Relaxed structures: amorphous Si16Ge9Sb9Se66

A learned potential made each cell by melting and quenching, and DFT then relaxed it at 0 K.

A cell of the glass, with its volume free (Ge9Sb8Se65Si16), relaxed in r2SCAN+rVV10:
98
Lattice="14.4592 0 0 0 14.4592 0 0 0 14.4592" pbc="T T T"
Se 10.723 9.88 0.178
Se 10.626 6.015 0.588
Se 13.808 7.767 0.58
Se 14.307 11.791 0.596
Se 7.918 14.018 0.836
Ge 1.661 8.283 1.037
Ge 12.937 9.917 1.047
Se 3.124 6.407 1.066
Se 0.962 1.266 1.157
Se 11.73 2.46 1.231
Se 5.403 2.375 1.445
Si 13.938 3.024 1.395
Si 5.866 0.091 1.563
Se 7.43 10.26 1.846
Si 9.66 10.039 2.198
Se 6.498 6.623 2.725
Si 14.121 12.314 2.811
Ge 2.457 3.713 2.86
Ge 4.145 6.858 3.202
Se 1.403 8.835 3.324
Se 13.138 14.2 3.305
Se 0.008 3.989 3.369
Si 7.465 8.555 3.414
Se 12.728 10.414 3.432
Se 10.54 11.776 3.409
Se 9.703 8.102 3.458
Se 8.814 1.598 3.611
Sb 8.26 13.541 3.561
Se 5.649 13.663 3.654
Se 3.663 9.077 3.923
Se 1.615 12.213 3.96
Se 2.812 1.409 4.108
Se 3.337 5.254 4.732
Se 6.583 9.491 5.318
Sb 0.843 14.304 5.257
Se 11.903 4.893 5.613
Si 9.549 1.203 5.72
Se 11.841 1.271 5.752
Se 13.38 8.087 6.149
Se 5.944 5.741 6.159
Se 12.98 12.016 6.347
Se 8.794 13.614 6.251
Ge 3.659 1.422 6.361
Se 5.984 1.844 6.563
Si 11.417 3.12 6.964
Sb 11.05 7.148 6.972
Se 3.049 13.761 6.988
Si 7.726 8.723 7.178
Se 9.149 2.884 7.259
Se 9.826 9.531 7.336
Si 13.709 10.02 7.281
Se 7.923 6.429 7.422
Se 1.541 10.25 7.366
Se 2.929 3.321 7.637
Ge 5.259 3.913 7.553
Sb 13.84 5.186 8.403
Se 2.929 6.969 8.506
Si 12.824 12.44 8.596
Se 12.735 2.893 8.783
Se 6.427 9.522 8.857
Sb 7.534 11.95 9.091
Se 0.307 13.482 9.128
Se 11.065 13.78 9.128
Si 2.015 8.961 9.191
Se 11.701 6.481 9.331
Se 12.694 10.257 9.3
Se 6.175 4.051 9.69
Se 8.124 0.703 9.822
Sb 5.644 1.428 9.953
Se 5.525 12.743 10.405
Si 1.878 6.452 10.477
Se 3.399 10.24 10.48
Se 0.71 4.544 10.595
Se 0.372 8.181 10.568
Se 9.08 11.464 11.31
Si 10.789 13.034 11.297
Ge 14.197 13.73 11.398
Sb 6.856 7.124 11.521
Se 9.402 7.662 11.772
Se 13.654 1.491 12.091
Se 12.67 12.029 12.096
Se 10.709 4.036 12.204
Se 3.372 6.469 12.207
Sb 7.718 13.925 12.177
Ge 3.759 8.83 12.401
Se 6.43 1.963 12.488
Se 1.799 13.48 12.521
Se 10.25 0.189 12.735
Se 3.023 2.692 12.705
Si 9.472 5.787 13.078
Se 5.999 9.047 13.073
Ge 1.227 1.206 13.274
Se 7.273 5.331 13.386
Si 4.641 1.604 13.888
Se 14.059 4.457 14.05
Se 2.406 9.969 13.998
Si 11.766 4.217 14.218
Se 4.311 13.866 14.453

A cell of the glass, with its volume free (Ge9Sb10Se67Si16), relaxed in r2SCAN+rVV10:
102
Lattice="14.9181 0 0 0 14.9181 0 0 0 14.9181" pbc="T T T"
Se 6.164 10.418 0.043
Sb 8.778 12.49 0.145
Si 13.564 12.543 0.106
Se 10.34 14.603 0.119
Sb 2.174 3.201 0.53
Se 4.303 1.75 0.747
Si 11.57 3.918 0.718
Se 9.47 3.094 0.861
Se 6.765 13.92 0.986
Si 12.002 13.764 1.328
Se 0.083 11.825 1.73
Se 13.47 0.561 1.827
Se 5.962 5.042 2.054
Se 12.573 8.796 2.313
Se 1.825 0.044 2.603
Se 12.842 4.09 2.609
Ge 13.152 11.017 2.99
Se 11.31 12.52 3.121
Si 9.235 3.081 3.15
Se 1.265 8.207 3.28
Si 12.64 1.982 3.443
Se 7.292 1.957 3.606
Se 5.25 10.145 3.562
Sb 7.331 6.435 3.768
Si 5.802 3.66 3.869
Se 9.621 5.167 3.968
Si 14.029 8.448 4.042
Se 10.549 1.51 4.197
Se 3.725 2.748 4.173
Ge 3.392 0.36 4.326
Se 5.327 13.915 4.318
Sb 0.131 14.431 4.524
Se 4.465 8.466 5.034
Si 2.266 9.166 5.114
Se 13.919 10.459 5.141
Ge 4.569 11.793 5.14
Se 14.104 1.877 5.163
Se 1.877 5.253 5.161
Se 2.2 11.475 5.276
Se 13.322 6.759 5.368
Se 6.133 5.081 5.622
Se 8.17 14.02 6.122
Se 2.087 14.861 6.246
Si 0.434 6.457 6.414
Se 10.795 11.214 6.538
Se 6.083 1.937 7.035
Se 1.346 8.473 7.088
Sb 1.844 3.608 7.19
Se 5.625 11.28 7.214
Ge 9.8 13.125 7.555
Se 14.296 12.532 7.744
Se 8.295 8.311 7.896
Ge 6.678 14.709 7.857
Se 11.379 14.883 7.893
Se 0 5.192 8.231
Se 10.724 5.159 8.31
Ge 9.777 10.147 8.379
Se 4.894 13.205 8.357
Se 3.765 4.687 8.548
Ge 5.011 2.739 9.037
Sb 8.622 2.438 9.056
Si 13.01 13.828 9.106
Ge 9.874 7.175 9.192
Se 8.79 12.028 9.414
Sb 1.243 13.268 9.409
Se 11.402 8.918 9.676
Se 7.829 0.109 9.897
Se 14.555 0.338 10.007
Se 3.879 0.986 10.004
Se 6.775 3.847 10.227
Ge 10.941 4.605 10.635
Se 11.96 12.675 10.785
Se 2.469 7.343 10.969
Se 10.299 2.46 11.16
Se 0.702 11.406 11.192
Se 12.999 5.577 11.272
Se 9.138 6.199 11.325
Se 4.481 10.555 11.59
Se 8.382 9.765 11.941
Sb 1.782 4.946 12.147
Si 13.758 12.268 12.129
Si 3.757 8.483 12.366
Se 8.1 13.097 12.659
Se 5.673 7.248 12.772
Se 4.536 14.068 12.769
Sb 10.197 8.192 12.851
Sb 4.315 2.008 13.03
Se 7.081 1.718 13.172
Se 1.383 2.1 13.266
Si 13.191 5.082 13.491
Se 14.377 14.01 13.495
Si 7.06 8.841 13.591
Se 12.86 10.816 13.68
Si 6.701 14.537 13.718
Si 4.174 10.858 13.831
Se 12.71 2.894 13.927
Se 3.674 4.855 13.929
Se 0.258 5.983 14.038
Se 2.728 9.176 14.318
Se 3.395 12.895 14.501
Se 11.698 6.101 14.89
Se 8.616 7.748 14.858

A cell of the glass, with its volume free (Ge9Sb8Se65Si16), relaxed in r2SCAN+rVV10:
98
Lattice="14.4127 0 0 0 14.4127 0 0 0 14.4127" pbc="T T T"
Se 8.779 5.202 0.071
Se 4.976 5.115 0.304
Sb 9.986 2.869 0.619
Se 12.276 4.416 0.578
Se 2.766 8.309 0.638
Se 11.826 10.851 0.933
Se 11.931 0.335 1.272
Sb 14.225 2.181 1.407
Se 8.163 10.894 1.367
Se 1.732 4.074 1.5
Se 14.036 11.42 1.56
Si 5.928 11.203 1.765
Se 13.585 7.651 1.873
Se 5.404 13.366 2.226
Se 9.803 8.065 2.262
Se 9.059 13.89 2.33
Si 11.844 9.074 2.374
Se 1.737 0.563 2.512
Si 5.204 4.714 2.539
Ge 12.476 5.654 2.567
Si 2.61 2.574 2.919
Se 4.904 2.519 2.966
Se 7.348 5.155 3.243
Se 5.065 9.607 3.162
Se 3.703 6.176 3.513
Si 7.212 13.582 3.632
Se 10.569 6.389 3.744
Si 14.05 10.937 3.805
Se 10.471 2.969 4.063
Se 1.53 9.667 4.122
Ge 9.565 0.82 4.224
Sb 12.97 2.276 4.489
Se 13.589 4.81 4.486
Se 12.115 9.977 4.474
Se 7.314 0.971 5.041
Se 7.512 11.704 4.978
Si 5.407 10.843 5.107
Se 0.172 12.749 5.088
Se 2.2 2.977 5.222
Se 11.001 13.731 5.324
Si 3.025 5.069 5.366
Se 3.876 12.519 5.358
Se 8.033 7.874 5.523
Ge 7.065 5.691 5.557
Si 1.913 11.355 5.592
Se 1.617 6.521 6.403
Se 8.418 4.204 6.84
Se 4.901 4.995 6.819
Se 5.206 9.578 7.045
Se 12.963 2.288 7.122
Ge 11.482 0.453 7.355
Si 7.325 8.732 7.503
Se 1.495 14.283 7.614
Se 1.645 10.523 7.704
Sb 3.433 6.787 8.244
Se 11.096 6.789 8.248
Se 8.766 10.307 8.265
Se 12.291 12.918 8.398
Se 9.676 1.461 8.472
Sb 7.843 13.94 8.543
Se 6.068 1.525 8.566
Ge 8.97 5.688 8.597
Si 2.108 12.455 8.864
Se 7.029 7.106 9.115
Se 2.266 1.395 9.24
Se 4.345 12.501 9.331
Se 0.297 7.699 9.534
Ge 4.355 0.421 9.816
Se 2.68 4.82 9.777
Se 13.444 4.227 10.121
Se 11.951 10.212 10.134
Si 11.621 5.616 10.2
Sb 9.698 8.885 10.339
Sb 13.552 14.133 10.307
Se 9.649 4.511 10.538
Si 0.738 5.709 10.573
Se 0.922 12.314 10.789
Se 7.767 13.439 10.995
Ge 13.24 8.591 11.231
Sb 7.108 1.714 11.541
Se 6.345 4.5 11.602
Se 3.5 8.609 11.631
Se 4.634 1.021 12.048
Se 11.752 6.943 12.082
Se 12.137 13.135 12.225
Se 9.266 10.613 12.351
Se 10.66 2.243 12.585
Se 0.975 5.878 12.851
Si 1.734 8.022 13.016
Se 0.036 9.529 13.021
Se 0.089 1.674 13.272
Ge 12.314 0.731 13.438
Si 6.878 4.196 13.738
Si 4.486 8.837 13.669
Ge 7.503 9.988 13.695
Se 6.519 7.816 13.9
Se 5.103 11.106 13.933
Se 7.143 1.969 14.26

A cell of the glass, with its volume free (Ge9Sb10Se67Si16), relaxed in r2SCAN+rVV10:
102
Lattice="14.6671 0 0 0 14.6671 0 0 0 14.6671" pbc="T T T"
Si 5.241 9.153 0.131
Se 6.992 4.048 0.159
Se 5.929 7.009 0.219
Si 2.569 10.247 0.448
Se 1.825 12.305 0.392
Se 13.989 4.451 0.52
Se 3.323 4.64 0.58
Se 9.433 7.399 0.683
Se 4.988 0.859 0.755
Se 12.218 1.213 0.833
Se 1.379 1.185 0.898
Sb 9.366 3.102 0.93
Se 0.882 8.812 0.906
Sb 14.165 10.949 1.346
Se 10.599 12.533 1.382
Ge 3.339 2.435 1.459
Se 6.847 12.823 1.647
Se 12.06 9.122 1.819
Se 4.301 9.931 2.003
Sb 14.158 2.414 2.183
Si 11.421 14.434 2.422
Si 8.8 12.99 2.737
Sb 12.339 6.236 3.131
Se 3.193 13.765 3.242
Se 9.444 0.437 3.382
Se 8.698 9.531 3.513
Se 3.596 3.032 3.719
Se 8.397 5.887 3.858
Se 14.573 10.701 3.943
Sb 5.496 12.679 3.937
Se 13.058 14.104 3.928
Se 11.498 3.896 4.136
Se 0.071 6.195 4.177
Sb 12.22 11.609 4.496
Se 6.517 0.287 4.661
Se 8.648 11.638 4.671
Ge 3.293 0.914 4.75
Ge 7.545 7.874 4.811
Se 5.157 7.782 4.874
Se 11.676 7.757 5.18
Se 1.224 1.361 5.814
Sb 9.895 4.979 5.866
Se 8.242 2.899 6.008
Si 13.718 7.086 5.996
Se 4.965 0.586 6.402
Se 1.665 12.285 6.585
Se 9.71 14.127 6.577
Se 0.299 8.739 6.947
Si 5.658 7.084 6.991
Se 12.469 11.357 7.085
Se 7.831 7.839 7.178
Se 5.251 11.377 7.283
Ge 9.619 1.667 7.441
Se 5.505 4.828 7.419
Si 1.274 14.395 7.389
Se 11.718 2.782 7.488
Se 13.367 5.677 7.765
Se 13.758 0.117 7.936
Ge 10.719 12.631 8.101
Ge 3.266 12.272 8.333
Se 9.09 10.921 8.527
Se 4.21 7.877 8.559
Se 2.945 14.588 8.941
Se 2.055 4.718 9.022
Ge 6.905 11.747 8.98
Si 4.156 5.64 9.053
Sb 14.38 7.576 9.204
Se 6.468 14.053 9.313
Si 11.173 2.9 9.716
Se 12.082 8.823 9.705
Se 9.224 1.688 9.797
Se 2.602 10.917 10.141
Sb 0.072 11.6 10.134
Se 10.818 5.088 10.213
Si 13.274 14.663 10.164
Se 11.491 13.188 10.3
Se 6.325 10.097 10.633
Se 12.818 2.064 11.074
Se 4.727 5.198 11.225
Si 2.482 4.673 11.262
Se 0.171 13.82 11.552
Se 8.32 7.206 11.714
Ge 6.511 14.225 11.675
Se 6.058 1.85 11.917
Sb 8.888 4.561 11.916
Si 12.551 9.103 11.897
Se 14.614 10.026 12.203
Se 1.865 2.734 12.305
Se 8.458 12.935 12.259
Si 6.746 11.446 12.391
Se 1.326 6.233 12.491
Se 4.966 12.8 12.812
Se 10.879 10.252 12.998
Se 12.568 7.206 13.176
Se 3.696 9.512 13.22
Se 10.714 4.203 13.665
Si 7.829 7.715 13.817
Ge 1.354 4.372 13.967
Si 6.588 1.919 14.173
Se 7.357 10.083 14.226
Se 8.619 0.914 14.375
Si 11.261 8.54 14.492

A cell of the glass, with its volume free (Ge9Sb8Se65Si16), relaxed in r2SCAN+rVV10:
98
Lattice="14.5307 0 0 0 14.5307 0 0 0 14.5307" pbc="T T T"
Se 0.083 13.237 0.043
Se 4.242 10.337 0.118
Ge 0.508 1.028 0.449
Se 2.808 5.187 0.559
Se 7.543 8.803 0.579
Se 10.897 4.509 0.709
Ge 12.641 6.123 0.935
Se 5.846 13.774 1.21
Sb 6.419 5.791 1.464
Se 1.425 8.69 1.583
Se 2.393 0.76 1.837
Se 11.927 8.121 1.979
Se 13.525 1.842 2.11
Se 8.869 11.681 2.334
Se 14.09 5.246 2.6
Se 5.009 7.636 2.606
Sb 6.213 11.706 2.792
Se 5.14 3.94 2.941
Se 9.395 0.864 2.986
Se 8.525 6.031 2.981
Sb 14.183 7.742 3.257
Si 0.789 1.226 3.388
Se 3.208 11.847 3.874
Ge 8.819 13.3 3.996
Ge 4.502 5.853 4.102
Se 11.342 3.681 4.729
Se 6.533 13.393 4.708
Se 0.11 14.121 4.846
Se 1.761 2.682 4.859
Se 2.28 6.163 4.909
Ge 10.025 1.749 5.032
Ge 7.742 7.019 4.966
Se 7.596 9.389 5.11
Se 11.467 11.066 5.627
Sb 3.127 8.494 5.744
Se 0.651 9.507 5.757
Si 3.191 12.302 5.984
Si 10.147 12.891 5.96
Se 5.812 6.14 6.071
Si 1.289 0.929 6.256
Se 8.243 2.861 6.266
Se 11.292 0.263 6.407
Si 9.965 4.356 6.428
Se 9.566 6.589 6.422
Se 14.028 5.145 6.582
Sb 9.494 9.859 6.889
Se 3.165 14.371 7.018
Se 1.249 11.346 7.138
Se 4.804 11.247 7.278
Se 8.716 12.227 7.615
Se 2.835 4.124 7.905
Se 0.039 1.616 8.072
Si 0.57 3.852 8.146
Se 2.92 7.991 8.328
Si 12.68 5.409 8.405
Se 12.172 7.645 8.407
Se 10.875 4.023 8.509
Ge 3.052 10.301 8.595
Se 8.936 1.123 9.121
Sb 6.311 0.994 9.173
Se 5.883 3.54 9.629
Se 8.462 7.505 9.711
Si 3.641 3.347 9.9
Se 14.131 4.72 10.037
Si 10.675 7.863 10.124
Se 2.971 1.212 10.342
Se 10.64 10.158 10.378
Se 14.293 9.376 10.495
Se 3.152 11.352 10.662
Se 9.576 14.095 10.789
Se 13.137 12.929 11.025
Si 12.659 10.695 11.311
Se 2.818 4.857 11.408
Se 6.422 0.226 11.638
Se 11.608 2.586 11.62
Se 11.313 6.597 11.896
Si 7.914 7.243 11.941
Se 5.73 7.894 12.066
Si 4.306 0.817 12.162
Se 7.642 5.006 12.328
Sb 1.387 10.317 12.312
Si 10.24 0.944 12.483
Se 2.502 7.986 12.465
Se 6.798 11.534 12.503
Sb 10.025 4.219 12.841
Se 0.703 2.481 13.1
Se 3.218 13.562 13.067
Si 12.782 12.884 13.288
Si 2.66 3.682 13.372
Se 13.909 6.508 13.486
Se 9.281 8.191 13.543
Si 6.111 9.627 13.529
Se 12.475 10.63 13.602
Se 8.716 2.108 13.694
Se 4.568 2.488 13.717
Ge 5.134 12.463 13.965
Se 11.087 14.148 14.137
Ge 1.478 7.066 14.4

A cell of the glass, with its volume free (Ge9Sb10Se67Si16), relaxed in r2SCAN+rVV10:
102
Lattice="14.6625 0 0 0 14.6625 0 0 0 14.6625" pbc="T T T"
Se 1.994 2.961 0.044
Se 14.525 9.701 0.12
Se 3.785 10.608 0.216
Se 13.473 1.034 0.51
Se 10.04 14.323 0.617
Se 7.031 1.885 0.777
Se 2.114 13.972 0.989
Se 8.74 5.672 1.236
Ge 6.367 5.792 1.32
Sb 7.624 14.156 1.644
Se 0.382 6.096 1.738
Si 12.767 6.126 1.65
Se 5.566 7.982 1.706
Se 9.536 10.733 1.795
Se 12.887 12.315 2.08
Si 10.646 12.706 2.126
Si 13.654 14.453 2.446
Se 11.85 4.285 2.69
Si 6.495 2.459 2.928
Se 5.275 4.401 2.926
Se 11.764 7.783 2.886
Se 1.165 14.475 3.126
Se 4.898 0.847 3.393
Se 2.713 9.608 3.633
Se 6.443 11.443 3.611
Si 0.642 6.749 3.915
Si 8.721 11.228 3.896
Se 12.417 0.85 4.021
Se 9.71 13.311 4.137
Se 0.516 9.023 4.248
Si 11.788 5.949 4.271
Se 8.217 2.543 4.398
Se 2.678 5.932 4.426
Se 6.021 7.795 4.517
Sb 7.996 5.186 4.737
Se 13.77 5.949 5.442
Se 9.436 9.851 5.478
Se 13.698 11.903 5.549
Se 3.685 12.924 5.531
Si 4.917 0.191 5.598
Sb 3.658 8.127 5.561
Si 5.805 12.061 5.735
Se 10.266 5.758 5.949
Ge 13.161 14.172 5.891
Ge 7.454 8.637 6.409
Se 6.892 14.023 6.398
Se 0.567 0.415 6.548
Se 4.052 1.828 6.925
Se 6.509 4.987 6.931
Sb 0.286 3.002 7.048
Se 11.186 14.447 7.195
Se 5.878 10.438 7.258
Se 12.379 3.266 7.489
Se 1.353 6.146 7.939
Sb 13.051 10.931 7.927
Se 0.615 9.69 8.122
Se 12.105 7.366 8.476
Si 7.421 5.754 8.854
Ge 14.315 7.614 8.861
Se 9.182 4.303 9.047
Sb 5.101 0.924 9.146
Se 7.694 8.023 9.241
Ge 12.032 14.013 9.343
Se 14.083 12.915 9.371
Si 12.901 2.832 9.628
Se 0.465 2.653 9.664
Se 3.872 8.475 9.711
Se 3.287 13.754 9.857
Se 10.303 12.487 9.995
Sb 2.488 6.276 10.277
Se 5.839 5.363 10.457
Se 3.67 2.573 10.615
Si 5.808 7.687 10.56
Se 6.792 12.729 10.609
Se 11.722 1.259 10.782
Se 12.431 4.822 10.931
Ge 9.971 4.727 11.225
Se 0.299 7.266 11.184
Se 12.54 9.563 11.306
Si 2.955 0.615 11.56
Se 1.499 10.954 11.793
Si 11.261 11.379 11.763
Se 0.782 0.355 12.245
Se 9.157 6.68 12.242
Sb 4.819 12.426 12.284
Se 6.475 8.784 12.433
Sb 8.474 13.098 12.53
Ge 13.995 10.792 12.742
Se 9.413 10.686 12.825
Se 9.251 3.203 12.909
Se 0.885 4.214 13.022
Se 12.64 12.724 12.989
Se 4.422 0.153 13.229
Sb 12.966 3.93 13.454
Se 2.799 7.412 13.473
Si 8.288 5.146 13.72
Ge 1.967 9.632 13.721
Se 5.984 5.03 13.772
Se 12.219 6.329 14.124
Ge 4.815 8.5 14.161
Se 6.691 12.396 14.383
Si 1.005 0.91 14.456
